Relaxed point defects in CaSc2O4 (Cmcm)

Each is one defect in a periodic cell, named by the atoms that it adds and removes. Nearby atoms may have rearranged, and its site needn't be the most stable one. Unless it was free, the lattice is the bulk crystal's, which may come from another functional.

O in place of one Sc atom (Ca14O57Sc27, charge -3), loosely relaxed in r2SCAN:
98
Lattice="0 -10.2774 0 0 0 10.3628 -10.8903 -5.1387 0" pbc="T T T"
O -4.71 -5.094 -0.001
Sc -4.769 -11.617 0.706
Sc -9.323 -6.513 0.715
Sc -6.171 -6.501 0.701
Sc -2.932 -6.515 0.75
Sc -1.586 -1.301 0.661
Sc -8.017 -11.695 0.773
O -9.111 -13.302 1.116
O -6.248 -13.009 1.125
O -1.758 -8.071 1.117
O -7.765 -7.853 1.126
O -4.66 -7.864 1.118
O -3.182 -2.661 1.092
O -0.022 -2.722 1.114
Ca 0.001 -8.902 2.33
O -10.375 -11.521 2.379
Ca -1.701 -3.772 2.445
Ca -9.374 -9.219 2.476
Ca -6.225 -9.096 2.526
Ca -4.711 -3.975 2.518
O -7.707 -10.789 2.598
O -4.682 -10.784 2.58
O -1.544 -10.806 2.561
Ca -3.116 -9.138 2.604
O -9.367 -5.661 2.57
O -6.209 -5.677 2.579
O -3.131 -5.604 2.585
Ca -7.777 -4.039 2.633
O -0.321 -5.303 2.911
O -6.193 -13.029 4.03
O -7.776 -7.892 4.004
O -4.655 -7.869 4.025
O -1.554 -7.882 4.025
O -3.118 -2.724 4.018
O -0.013 -2.724 4.024
O -9.237 -13.112 4.093
Sc -10.829 -11.743 4.411
Sc -7.754 -11.68 4.419
Sc -4.656 -11.652 4.411
Sc -9.344 -6.538 4.381
Sc -6.212 -6.526 4.419
Sc -3.067 -6.494 4.406
Sc -1.524 -1.349 4.411
O -3.105 -10.272 5.143
O -9.31 -10.321 5.175
O -6.21 -10.294 5.181
O -10.887 -5.184 5.226
O -7.758 -5.17 5.163
O -4.665 -5.153 5.182
O -1.594 -5.185 5.33
Sc -9.315 -14.097 5.943
Sc -7.784 -8.918 5.901
Sc -4.656 -8.905 5.91
Sc -1.534 -8.922 5.933
Sc -6.207 -3.778 5.929
Sc -3.103 -3.766 5.922
Sc -0.012 -3.8 5.898
O -10.865 -12.717 6.293
O -7.75 -12.7 6.335
O -9.333 -7.581 6.296
O -6.219 -7.556 6.304
O -3.105 -7.557 6.306
O -4.667 -2.397 6.313
O -1.554 -2.423 6.307
O -7.772 -9.761 7.736
O -4.665 -9.755 7.743
O -1.567 -9.807 7.737
Ca -1.554 -6.264 7.744
Ca -9.343 -11.439 7.785
Ca -6.231 -11.422 7.766
Ca -3.119 -11.432 7.799
O -10.881 -9.758 7.773
Ca -7.777 -6.324 7.802
Ca -4.666 -6.296 7.758
O -9.318 -4.702 7.754
O -6.228 -4.636 7.755
O -3.153 -4.613 7.75
Ca -0.004 -1.221 7.783
O -10.883 -12.76 9.063
O -7.81 -12.646 9.194
O -9.347 -7.553 9.211
O -6.181 -7.524 9.183
O -3.101 -7.488 9.172
O -4.744 -2.375 9.185
O -1.57 -2.399 9.202
Sc -9.386 -14.016 9.582
Sc -7.771 -8.909 9.604
Sc -4.639 -8.887 9.612
Sc -1.516 -8.819 9.577
Sc -6.273 -3.758 9.62
Sc -3.155 -3.747 9.595
Sc -0.014 -3.911 9.709
O -3.148 -10.317 10.258
O -0.015 -10.267 10.328
O -9.212 -10.161 10.344
O -6.199 -10.227 10.333
O -7.752 -5.215 10.266
O -1.712 -5.002 10.335

O in place of one Sc atom (Ca14O57Sc27, charge -5), loosely relaxed in r2SCAN:
98
Lattice="0 -10.2774 0 0 0 10.3628 -10.8903 -5.1387 0" pbc="T T T"
Sc -4.837 -11.695 0.734
Sc -2.918 -6.59 0.699
Sc -9.316 -6.461 0.652
Sc -6.131 -6.517 0.689
Sc -1.615 -1.352 0.686
O -9.117 -13.553 1.071
O -1.806 -8.19 1.057
O -10.884 -7.872 1.088
O -7.748 -7.857 1.123
O -4.639 -7.888 1.12
O -3.123 -2.726 1.127
Sc -9.13 -11.608 1.193
O -6.068 -2.944 1.176
O -10.787 -11.656 2.141
Ca -1.472 -4.165 2.241
Ca -0.031 -8.974 2.303
O -1.573 -10.761 2.527
Ca -6.268 -9.166 2.495
O -9.281 -5.708 2.55
O -4.719 -10.806 2.581
O -7.992 -10.695 2.63
Ca -3.159 -9.132 2.617
O -6.154 -5.698 2.568
O -3.042 -5.718 2.581
Ca -7.682 -4.012 2.608
Ca -4.585 -4.018 2.599
Ca -9.343 -8.791 2.659
O -0.049 -4.68 3.818
O -9.215 -13.033 4.003
O -6.18 -12.994 4.037
O -4.687 -7.887 4.028
O -1.608 -7.9 4.011
O -10.818 -7.523 4.044
O -3.101 -2.738 4.015
O -7.75 -7.846 4.052
Sc -10.866 -11.709 4.198
Sc -4.647 -11.664 4.424
Sc -6.195 -6.521 4.414
Sc -1.554 -1.34 4.359
Sc -7.752 -11.622 4.471
Sc -3.098 -6.518 4.466
Sc -9.301 -6.357 4.471
O -6.182 -10.271 5.147
O -3.111 -10.258 5.123
O -7.716 -5.083 5.135
O -4.68 -5.126 5.131
O -10.869 -15.337 5.2
O -9.11 -10.368 5.449
O -1.779 -5.278 5.471
Sc -0.002 -3.842 5.672
Sc -9.328 -13.98 5.924
Sc -4.664 -8.916 5.917
Sc -1.526 -8.9 5.9
Sc -6.197 -3.774 5.936
Sc -3.09 -3.768 5.934
Sc -7.771 -8.89 5.966
O -10.873 -12.664 6.236
O -1.548 -2.423 6.25
O -7.733 -12.692 6.327
O -9.302 -7.55 6.288
O -3.13 -7.589 6.328
O -6.179 -7.519 6.328
O -4.664 -2.38 6.327
O -4.652 -9.791 7.737
O -1.544 -9.833 7.694
Ca -10.883 -6.405 7.695
Ca -1.551 -6.243 7.683
O -9.321 -4.729 7.668
O -6.205 -4.645 7.747
O -0.018 -4.575 7.684
Ca -6.226 -11.46 7.811
Ca -3.108 -11.452 7.816
Ca -9.319 -11.338 7.764
O -7.68 -9.733 7.801
Ca -7.748 -6.334 7.845
Ca -4.657 -6.303 7.819
O -3.173 -4.599 7.779
O -10.845 -12.757 9.063
O -7.801 -12.726 9.112
O -3.059 -7.526 9.144
O -9.325 -7.552 9.191
O -6.159 -7.564 9.198
O -4.74 -2.395 9.201
O -1.579 -2.408 9.178
Sc -9.33 -14.023 9.474
Sc -1.477 -8.878 9.535
Sc -4.606 -8.946 9.613
Sc -3.171 -3.779 9.62
Sc -0.02 -3.843 9.574
Sc -6.307 -3.74 9.648
Sc -7.724 -8.983 9.676
O -3.13 -10.383 10.207
O -9.333 -10.167 10.164
O -7.718 -5.279 10.175
O -4.649 -5.195 10.296
O -1.681 -5.023 10.328
O -0.011 -0.042 10.277
O -6.102 -10.182 10.361

O in place of one Sc atom (Ca14O57Sc27, charge -2, atomic moments summing to 0.9 μB), loosely relaxed in r2SCAN:
98
Lattice="0 -10.2774 0 0 0 10.3628 -10.8903 -5.1387 0" pbc="T T T"
O -6.201 -10.235 0.003
O -4.691 -5.099 0.003
Sc -7.965 -11.675 0.748
Sc -4.74 -11.633 0.708
Sc -9.31 -6.475 0.678
Sc -6.151 -6.496 0.708
Sc -2.926 -6.531 0.746
Sc -1.581 -1.332 0.676
O -9.134 -13.243 1.139
O -6.234 -13.007 1.131
O -1.752 -8.097 1.14
O -4.656 -7.869 1.13
O -7.748 -7.833 1.12
O -3.147 -2.691 1.118
O 0 -2.721 1.118
O -10.867 -11.69 2.008
Ca 0.001 -9.015 2.364
Ca -6.22 -9.125 2.521
Ca -9.271 -8.977 2.5
Ca -4.674 -3.984 2.522
Ca -1.628 -3.835 2.487
O -7.849 -10.76 2.596
O -4.696 -10.799 2.583
O -1.544 -10.82 2.572
Ca -3.124 -9.153 2.615
O -9.346 -5.682 2.573
O -6.196 -5.66 2.583
O -3.049 -5.621 2.596
Ca -7.77 -4.015 2.62
O -0.013 -5.399 2.771
O -6.221 -13.011 4.026
O -7.779 -7.87 4.018
O -4.671 -7.872 4.027
O -1.563 -7.882 4.045
O 0 -2.754 4.018
O -3.111 -2.733 4.016
O -9.326 -13.02 4.051
Sc -4.668 -11.66 4.415
Sc -7.78 -11.645 4.426
Sc -9.351 -6.499 4.417
Sc -6.221 -6.518 4.416
Sc -3.107 -6.509 4.423
Sc -1.538 -1.363 4.415
Sc -0.002 -6.621 4.493
O -3.113 -10.277 5.146
O -7.779 -5.135 5.145
O -9.332 -10.31 5.218
O -6.224 -10.283 5.166
O -1.562 -5.176 5.231
O -4.664 -5.145 5.169
O 0 -0.028 5.204
Sc -7.787 -8.904 5.921
Sc -4.676 -8.906 5.923
Sc -1.569 -8.939 5.948
Sc -6.215 -3.767 5.923
Sc -3.102 -3.764 5.922
Sc -0.002 -3.8 5.921
Sc -9.323 -14.071 5.954
O -7.771 -12.693 6.32
O -9.337 -7.564 6.305
O -3.117 -7.557 6.317
O -0.002 -7.568 6.309
O -6.225 -7.542 6.306
O -4.666 -2.404 6.307
O -1.552 -2.423 6.305
O -7.755 -9.759 7.741
O -4.667 -9.763 7.75
O -1.566 -9.816 7.748
O -9.325 -4.679 7.749
O -6.224 -4.624 7.75
O -3.137 -4.62 7.743
Ca -9.339 -11.417 7.806
Ca -6.224 -11.432 7.767
Ca -3.121 -11.444 7.805
Ca -7.771 -6.306 7.808
Ca -4.665 -6.294 7.767
Ca -1.553 -6.279 7.789
O -0.001 -4.62 7.782
Ca 0 -1.223 7.797
O 0 -7.625 9.071
O -7.798 -12.649 9.188
O -9.332 -7.546 9.211
O -6.17 -7.52 9.191
O -3.092 -7.507 9.186
O -4.723 -2.382 9.191
O -1.558 -2.406 9.21
Sc -9.382 -13.99 9.593
Sc -7.757 -8.897 9.599
Sc -4.634 -8.891 9.619
Sc -1.509 -8.845 9.592
Sc -6.257 -3.755 9.621
Sc -3.133 -3.756 9.599
Sc 0.001 -3.921 9.717
O -3.142 -10.326 10.275
O -0.002 -10.271 10.34
O -9.195 -10.172 10.318
O -7.751 -5.192 10.269
O -1.694 -5.023 10.333

O in place of one Sc atom (Ca14O57Sc27, charge -4, atomic moments summing to 0.9 μB), loosely relaxed in r2SCAN:
98
Lattice="0 -10.2774 0 0 0 10.3628 -10.8903 -5.1387 0" pbc="T T T"
Sc -9.323 -6.452 0.628
Sc -4.848 -11.684 0.733
Sc -2.909 -6.58 0.703
Sc -6.123 -6.505 0.687
Sc -1.625 -1.345 0.669
O -9.199 -13.507 1.119
O -1.745 -8.148 1.093
O -4.627 -7.876 1.116
O -7.733 -7.84 1.102
O -3.144 -2.712 1.109
O -0.002 -2.716 1.072
Sc -9.033 -11.58 1.173
O -6.099 -2.922 1.178
O -10.783 -11.514 2.178
Ca -1.525 -4.098 2.224
Ca -0.038 -9.053 2.382
O -1.576 -10.791 2.537
Ca -6.248 -9.153 2.486
O -4.717 -10.804 2.586
O -7.966 -10.691 2.629
Ca -3.15 -9.139 2.595
Ca -9.302 -8.743 2.589
O -9.3 -5.738 2.558
O -6.163 -5.696 2.573
O -3.045 -5.706 2.579
Ca -7.7 -4.024 2.598
Ca -4.606 -4.014 2.583
O -10.854 -9.931 3.571
O -9.258 -13.031 4.012
O -6.2 -12.999 4.039
O -4.674 -7.891 4.023
O -1.581 -7.908 4.017
O -3.103 -2.748 4.005
O -7.748 -7.851 4.051
O -10.833 -7.641 4.057
Sc -10.881 -11.746 4.326
Sc -4.653 -11.67 4.421
Sc -6.194 -6.528 4.414
Sc -3.098 -6.526 4.444
Sc -1.555 -1.372 4.365
Sc -7.76 -11.634 4.471
Sc -9.314 -6.398 4.476
O -3.108 -10.278 5.133
O -7.733 -5.106 5.143
O -4.662 -5.139 5.137
O -10.872 -15.377 5.191
O -6.198 -10.283 5.155
O -9.169 -10.375 5.443
O -1.679 -5.266 5.4
Sc -10.871 -8.996 5.72
Sc -9.322 -14.014 5.937
Sc -4.663 -8.917 5.917
Sc -1.539 -8.933 5.915
Sc -6.194 -3.778 5.934
Sc -3.081 -3.775 5.919
Sc -7.765 -8.899 5.958
O -10.878 -12.696 6.266
O -7.743 -12.702 6.327
O -9.314 -7.571 6.294
O -3.118 -7.585 6.316
O -6.185 -7.528 6.323
O -4.655 -2.398 6.319
O -1.537 -2.442 6.255
O -4.651 -9.786 7.735
O -1.546 -9.83 7.711
Ca -10.887 -6.399 7.713
Ca -1.544 -6.258 7.698
O -9.325 -4.723 7.69
O -6.212 -4.637 7.75
O -0.016 -4.571 7.687
Ca -6.227 -11.455 7.807
Ca -3.111 -11.451 7.801
Ca -9.317 -11.349 7.78
O -7.688 -9.737 7.788
Ca -7.75 -6.328 7.836
Ca -4.657 -6.299 7.809
O -3.155 -4.611 7.755
O -10.85 -12.746 9.066
O -7.821 -12.704 9.152
O -9.325 -7.545 9.184
O -6.157 -7.544 9.191
O -3.051 -7.517 9.152
O -4.746 -2.384 9.196
O -1.586 -2.401 9.169
Sc -9.341 -14.013 9.5
Sc -4.602 -8.932 9.609
Sc -1.478 -8.864 9.559
Sc -3.177 -3.771 9.602
Sc -0.03 -3.836 9.587
Sc -7.713 -8.959 9.655
Sc -6.31 -3.731 9.652
O -3.126 -10.349 10.233
O -9.321 -10.144 10.184
O -7.733 -5.242 10.21
O -4.653 -5.175 10.295
O -1.688 -5.006 10.33
O -0.015 -0.036 10.279
O -6.104 -10.165 10.357

Ca in place of one O atom (Ca15O55Sc28, charge +2), loosely relaxed in r2SCAN:
98
Lattice="0 -10.2774 0 0 0 10.3628 -10.8903 -5.1387 0" pbc="T T T"
O -6.221 -10.276 0.007
O -1.537 -5.179 0.032
O -7.777 -5.142 0.004
Sc -10.744 -11.673 0.34
Sc -3.253 -6.507 0.585
Sc -7.74 -11.654 0.748
Sc -4.667 -11.644 0.744
Sc -9.343 -6.511 0.741
Sc -1.556 -1.316 0.692
Sc -6.275 -6.519 0.757
O -9.362 -12.991 1.102
O -6.22 -13.013 1.143
O -7.801 -7.887 1.145
O -4.674 -7.87 1.131
O -1.529 -7.852 1.099
O -3.116 -2.708 1.125
O -0.01 -2.703 1.125
Ca -10.842 -14.325 2.591
O -7.813 -10.786 2.591
O -4.676 -10.791 2.59
O -1.557 -10.825 2.591
Ca -3.139 -9.156 2.592
Ca -9.329 -9.095 2.591
Ca -6.23 -9.124 2.592
Ca -1.242 -6.377 2.593
O -9.316 -5.662 2.591
O -6.232 -5.648 2.59
O -3.14 -5.608 2.59
Ca -7.779 -3.977 2.593
Ca -4.703 -3.964 2.591
Ca -1.622 -3.613 2.592
O -6.219 -13.013 4.038
O -7.8 -7.887 4.036
O -9.361 -12.992 4.081
O -4.674 -7.871 4.05
O -1.526 -7.855 4.083
O -3.115 -2.708 4.056
O -0.01 -2.703 4.055
Sc -7.739 -11.653 4.435
Sc -4.667 -11.644 4.438
Sc -9.343 -6.51 4.442
Sc -6.275 -6.519 4.425
Sc -1.556 -1.315 4.491
Sc -3.253 -6.506 4.598
Sc -10.744 -11.674 4.842
O -1.539 -5.179 5.142
O -6.221 -10.276 5.175
O -3.111 -10.253 5.185
O -0.004 -10.261 5.191
O -7.777 -5.141 5.175
O -4.686 -5.142 5.205
O -9.29 -10.303 5.296
Sc -7.766 -8.897 5.945
Sc -4.7 -8.926 5.945
Sc -6.221 -3.762 5.942
Sc -3.117 -3.744 5.939
Sc 0 -3.725 5.937
Sc -9.283 -14.111 5.959
Sc -1.579 -8.947 5.964
O -7.776 -12.69 6.328
O -9.337 -7.542 6.328
O -6.218 -7.534 6.324
O -4.666 -2.403 6.327
O -1.561 -2.401 6.336
O -3.119 -7.549 6.353
O -10.87 -12.748 6.451
Ca -3.127 -11.45 7.771
Ca -9.268 -11.402 7.771
Ca -6.213 -11.448 7.771
O -4.666 -9.78 7.772
O -1.569 -9.802 7.773
O -7.735 -9.748 7.772
Ca -10.885 -6.31 7.769
Ca -7.766 -6.325 7.772
Ca -4.694 -6.285 7.771
Ca -1.582 -6.283 7.773
O -9.317 -4.681 7.773
O -6.234 -4.627 7.772
O -3.112 -4.624 7.772
O -0.014 -4.641 7.771
O -10.873 -12.75 9.092
O -7.778 -12.691 9.217
O -9.337 -7.542 9.215
O -6.218 -7.535 9.221
O -3.119 -7.549 9.192
O -4.666 -2.403 9.217
O -1.561 -2.401 9.208
Sc -9.284 -14.11 9.585
Sc -7.767 -8.897 9.598
Sc -4.701 -8.926 9.598
Sc -1.58 -8.946 9.582
Sc -6.223 -3.762 9.601
Sc -3.118 -3.743 9.604
Sc -0.001 -3.724 9.603
O -9.292 -10.302 10.248
O -4.685 -5.141 10.338
O -3.11 -10.254 10.36
O -0.006 -10.26 10.357

Ca in place of one O atom (Ca15O55Sc28, charge +4), loosely relaxed in r2SCAN:
98
Lattice="0 -10.2774 0 0 0 10.3628 -10.8903 -5.1387 0" pbc="T T T"
O -6.239 -10.27 0.02
O -3.104 -10.252 0.013
O -0.012 -10.277 0.003
O -7.79 -5.135 0.021
O -4.657 -5.136 0.008
O -1.47 -5.169 0.093
Sc -10.795 -11.752 0.197
Sc -3.204 -6.51 0.65
Sc -9.343 -6.511 0.724
Sc -1.565 -1.327 0.682
Sc -7.777 -11.642 0.763
Sc -4.699 -11.643 0.754
Sc -6.25 -6.514 0.758
O -9.436 -12.943 1.126
O -7.786 -7.869 1.136
O -4.655 -7.859 1.144
O -1.476 -7.792 1.128
O -0.006 -2.761 1.144
O -3.142 -2.702 1.111
O -6.249 -13.002 1.154
Ca -10.86 -14.364 2.591
O -1.565 -10.871 2.591
O -4.692 -10.781 2.591
O -7.947 -10.742 2.591
Ca -3.127 -9.157 2.591
Ca -6.23 -9.132 2.591
Ca -9.246 -8.901 2.591
Ca -0.956 -6.277 2.591
O -9.318 -5.698 2.591
O -6.205 -5.646 2.591
O -2.944 -5.6 2.591
Ca -7.778 -3.998 2.591
Ca -4.688 -3.987 2.591
Ca -1.694 -3.524 2.591
O -6.249 -13.001 4.028
O -7.785 -7.869 4.045
O -4.655 -7.859 4.037
O -0.006 -2.76 4.037
O -9.437 -12.942 4.056
O -1.476 -7.792 4.053
O -3.142 -2.701 4.07
Sc -7.777 -11.642 4.418
Sc -4.699 -11.642 4.427
Sc -6.25 -6.514 4.423
Sc -9.343 -6.511 4.457
Sc -3.204 -6.509 4.531
Sc -1.565 -1.327 4.5
Sc -10.795 -11.751 4.985
O -1.47 -5.168 5.087
O -9.348 -10.3 5.239
O -6.239 -10.27 5.161
O -3.104 -10.252 5.169
O -0.012 -10.276 5.178
O -7.79 -5.135 5.16
O -4.657 -5.136 5.173
Sc -7.774 -8.901 5.94
Sc -4.704 -8.915 5.937
Sc -6.221 -3.759 5.933
Sc -3.129 -3.739 5.941
Sc -9.274 -14.131 5.967
Sc -1.605 -8.971 5.969
Sc -0.002 -3.733 5.957
O -7.801 -12.695 6.308
O -9.342 -7.547 6.327
O -6.224 -7.54 6.314
O -3.099 -7.543 6.323
O -4.671 -2.405 6.321
O -1.561 -2.409 6.332
O -10.882 -12.807 6.518
Ca -3.139 -11.46 7.772
Ca -9.246 -11.417 7.772
Ca -6.21 -11.443 7.772
O -7.749 -9.752 7.772
O -4.663 -9.766 7.772
O -1.58 -9.814 7.772
Ca -7.758 -6.34 7.772
Ca -4.699 -6.287 7.772
Ca -1.617 -6.298 7.772
O -9.316 -4.695 7.772
O -0.016 -4.694 7.772
O -6.24 -4.621 7.772
O -3.111 -4.628 7.772
Ca 0 -1.18 7.772
O -10.882 -12.808 9.026
O -7.801 -12.695 9.236
O -9.342 -7.547 9.217
O -6.223 -7.54 9.23
O -3.099 -7.543 9.221
O -4.671 -2.405 9.223
O -1.561 -2.409 9.212
Sc -9.274 -14.131 9.578
Sc -1.605 -8.971 9.575
Sc -7.774 -8.901 9.604
Sc -4.704 -8.915 9.607
Sc -6.221 -3.759 9.611
Sc -3.129 -3.739 9.602
Sc -0.002 -3.734 9.587
O -9.348 -10.301 10.305

Ca in place of one O atom (Ca15O55Sc28, charge +3, atomic moments summing to 0.4 μB), loosely relaxed in r2SCAN:
98
Lattice="0 -10.2774 0 0 0 10.3628 -10.8903 -5.1387 0" pbc="T T T"
O -6.228 -10.275 0.011
O -3.106 -10.255 0.001
O -1.512 -5.178 0.032
O -7.785 -5.139 0.011
Sc -10.767 -11.701 0.279
Sc -3.235 -6.51 0.61
Sc -9.342 -6.517 0.741
Sc -1.56 -1.319 0.689
Sc -7.754 -11.648 0.757
Sc -4.68 -11.648 0.752
Sc -6.266 -6.518 0.759
O -9.399 -12.968 1.113
O -6.231 -13.01 1.148
O -7.795 -7.88 1.141
O -4.67 -7.867 1.135
O -1.512 -7.834 1.098
O -3.122 -2.708 1.119
O -0.01 -2.718 1.127
Ca -10.853 -14.349 2.59
O -7.85 -10.772 2.591
O -4.681 -10.785 2.591
O -1.563 -10.841 2.591
Ca -3.137 -9.153 2.591
Ca -6.236 -9.13 2.591
Ca -9.307 -9.033 2.591
Ca -1.13 -6.359 2.592
O -9.315 -5.669 2.591
O -6.218 -5.645 2.591
O -3.062 -5.618 2.59
Ca -7.774 -3.984 2.591
Ca -4.687 -3.981 2.59
Ca -1.631 -3.579 2.591
O -6.231 -13.009 4.033
O -7.795 -7.88 4.04
O -4.669 -7.866 4.046
O -9.399 -12.968 4.068
O -1.511 -7.835 4.084
O -3.122 -2.707 4.062
O -0.009 -2.717 4.054
Sc -7.754 -11.648 4.425
Sc -4.68 -11.647 4.429
Sc -9.342 -6.517 4.441
Sc -6.266 -6.518 4.422
Sc -1.56 -1.319 4.492
Sc -3.235 -6.509 4.571
Sc -10.767 -11.701 4.903
O -1.512 -5.177 5.147
O -6.228 -10.275 5.17
O -3.106 -10.254 5.181
O -0.008 -10.268 5.187
O -7.785 -5.138 5.169
O -4.67 -5.139 5.192
O -9.316 -10.302 5.283
Sc -7.774 -8.9 5.944
Sc -4.706 -8.922 5.942
Sc -6.218 -3.762 5.938
Sc -3.117 -3.74 5.943
Sc -9.279 -14.114 5.959
Sc -1.59 -8.952 5.967
Sc -0.002 -3.723 5.954
O -7.784 -12.695 6.318
O -9.339 -7.542 6.328
O -6.225 -7.538 6.318
O -3.114 -7.548 6.342
O -4.664 -2.405 6.323
O -1.561 -2.401 6.336
O -10.874 -12.762 6.477
Ca -3.13 -11.451 7.772
Ca -9.257 -11.406 7.772
Ca -6.211 -11.449 7.772
O -7.737 -9.751 7.772
O -4.665 -9.775 7.772
O -1.571 -9.802 7.772
Ca -10.887 -6.306 7.771
Ca -7.764 -6.33 7.773
Ca -4.698 -6.288 7.772
Ca -1.594 -6.279 7.773
O -9.318 -4.68 7.772
O -0.011 -4.658 7.772
O -6.237 -4.624 7.772
O -3.117 -4.625 7.772
O -10.874 -12.762 9.067
O -7.784 -12.695 9.227
O -9.339 -7.542 9.216
O -6.225 -7.538 9.226
O -3.114 -7.548 9.202
O -4.665 -2.405 9.221
O -1.561 -2.401 9.208
Sc -9.279 -14.114 9.586
Sc -1.59 -8.952 9.578
Sc -7.774 -8.9 9.601
Sc -4.706 -8.922 9.602
Sc -6.218 -3.762 9.606
Sc -3.117 -3.74 9.601
Sc -0.002 -3.723 9.589
O -9.317 -10.302 10.26
O -0.009 -10.268 10.359
O -4.67 -5.139 10.352

Sc in place of one O atom (Ca14O55Sc29, charge +1), loosely relaxed in r2SCAN:
98
Lattice="0 -10.2774 0 0 0 10.3628 -10.8903 -5.1387 0" pbc="T T T"
Sc -1.676 -1.492 0.638
Sc -7.77 -11.677 0.726
Sc -4.7 -11.671 0.708
Sc -9.22 -6.619 0.659
Sc -6.192 -6.528 0.716
Sc -3.126 -6.537 0.73
Sc -0.007 -6.525 0.727
O -9.41 -13.15 1.11
O -6.251 -13.058 1.135
O -1.488 -7.996 1.115
O -7.729 -7.936 1.13
O -4.636 -7.918 1.133
O -3.159 -2.802 1.125
O 0 -2.717 1.09
Sc -0.037 -9.551 1.23
O -1.389 -10.664 2.479
O -9.498 -5.516 2.492
O -10.888 -10.81 2.583
O -7.775 -10.812 2.563
O -4.628 -10.794 2.553
Ca -9.327 -9.149 2.567
Ca -6.205 -9.135 2.57
Ca -3.103 -9.106 2.589
O -6.252 -5.657 2.559
O -3.102 -5.67 2.565
Ca -7.778 -3.974 2.578
Ca -4.68 -3.998 2.567
Ca -1.555 -4.006 2.562
Ca -10.861 -14.21 3.523
O -6.209 -12.996 4.022
O -10.885 -7.852 3.998
O -7.795 -7.856 3.993
O -4.669 -7.856 4.02
O -3.086 -2.719 3.99
O -9.275 -12.93 4.118
O -1.598 -7.799 4.107
Sc -7.735 -11.626 4.427
Sc -4.654 -11.641 4.391
Sc -9.311 -6.531 4.413
Sc -6.224 -6.501 4.397
Sc -3.141 -6.487 4.426
Sc -1.569 -1.395 4.417
Sc -10.882 -11.514 4.493
O -6.207 -10.25 5.127
O -3.087 -10.245 5.093
O -7.792 -5.108 5.105
O -4.674 -5.114 5.132
O -9.333 -10.231 5.158
O -1.545 -5.099 5.166
O -0.002 -0.037 5.262
Sc -10.883 -8.867 5.918
Sc -7.77 -8.901 5.904
Sc -4.686 -8.903 5.905
Sc -6.192 -3.763 5.91
Sc -3.111 -3.764 5.902
Sc -9.253 -14.008 6.013
Sc -1.621 -8.87 6
O -10.884 -12.683 6.33
O -7.742 -12.662 6.349
O -9.321 -7.525 6.281
O -6.23 -7.537 6.291
O -3.134 -7.525 6.343
O -4.649 -2.397 6.289
O -1.562 -2.391 6.278
O -1.581 -9.857 7.71
O -10.887 -9.753 7.741
O -7.762 -9.773 7.73
O -4.658 -9.773 7.731
Ca -10.887 -6.333 7.733
O -9.307 -4.717 7.725
O -6.229 -4.64 7.735
O -3.125 -4.636 7.728
Ca -6.207 -11.456 7.773
Ca -3.143 -11.492 7.778
Ca -9.326 -11.401 7.792
Ca -7.746 -6.353 7.776
Ca -4.678 -6.319 7.765
Ca -1.557 -6.255 7.774
O -7.731 -12.662 9.193
O -9.312 -7.598 9.188
O -6.232 -7.576 9.198
O -0.004 -7.632 9.205
O -3.165 -7.521 9.191
O -1.572 -2.456 9.174
O -4.659 -2.435 9.196
Sc -1.683 -8.908 9.428
Sc -9.212 -14.058 9.46
Sc -7.753 -8.965 9.585
Sc -4.697 -8.948 9.601
Sc -6.198 -3.81 9.605
Sc -3.139 -3.831 9.584
Sc 0 -3.794 9.602
O -9.346 -10.337 10.326
O -6.252 -10.327 10.332
O -3.185 -10.335 10.269
O -7.705 -5.194 10.29
O -4.636 -5.182 10.342
O -1.539 -5.191 10.328
